Relaxed structures: Fm-3m Pt(111) on P42/mnm SnO2(101)

4 cells of Pt(111) on 1 of SnO2(101), with [1-21] along [010]; the film is strained by +3.0% and −1.4% in the plane and −0.9% along its normal. The learned potential PET-MAD placed the film on the substrate, for up to three pairs of terminations. DFT then relaxed up to 6 Å on each side of the interface, with the rest of the substrate held and the rest of the film rigid, and the same atoms of each slab alone.

The strained slab of Fm-3m Pt(111) alone (Pt24), relaxed in r2SCAN+rVV10:
24
Lattice="4.7519 0 0 0 5.7317 0 0 0 25.6" pbc="T T F"
Pt 3.571 1.367 7.238
Pt 1.196 2.8 7.238
Pt 3.571 4.233 7.238
Pt 1.196 5.666 7.238
Pt 0.437 1.362 9.493
Pt 2.813 2.795 9.493
Pt 0.437 4.228 9.493
Pt 2.813 5.66 9.493
Pt 2.046 1.358 11.705
Pt 4.422 2.791 11.705
Pt 2.046 4.224 11.705
Pt 4.422 5.657 11.705
Pt 3.657 1.357 13.913
Pt 1.281 2.79 13.913
Pt 3.657 4.223 13.913
Pt 1.281 5.655 13.913
Pt 0.51 1.358 16.137
Pt 2.886 2.791 16.137
Pt 0.51 4.224 16.137
Pt 2.886 5.657 16.137
Pt 2.112 1.361 18.402
Pt 4.488 2.794 18.402
Pt 2.112 4.227 18.402
Pt 4.488 5.66 18.402
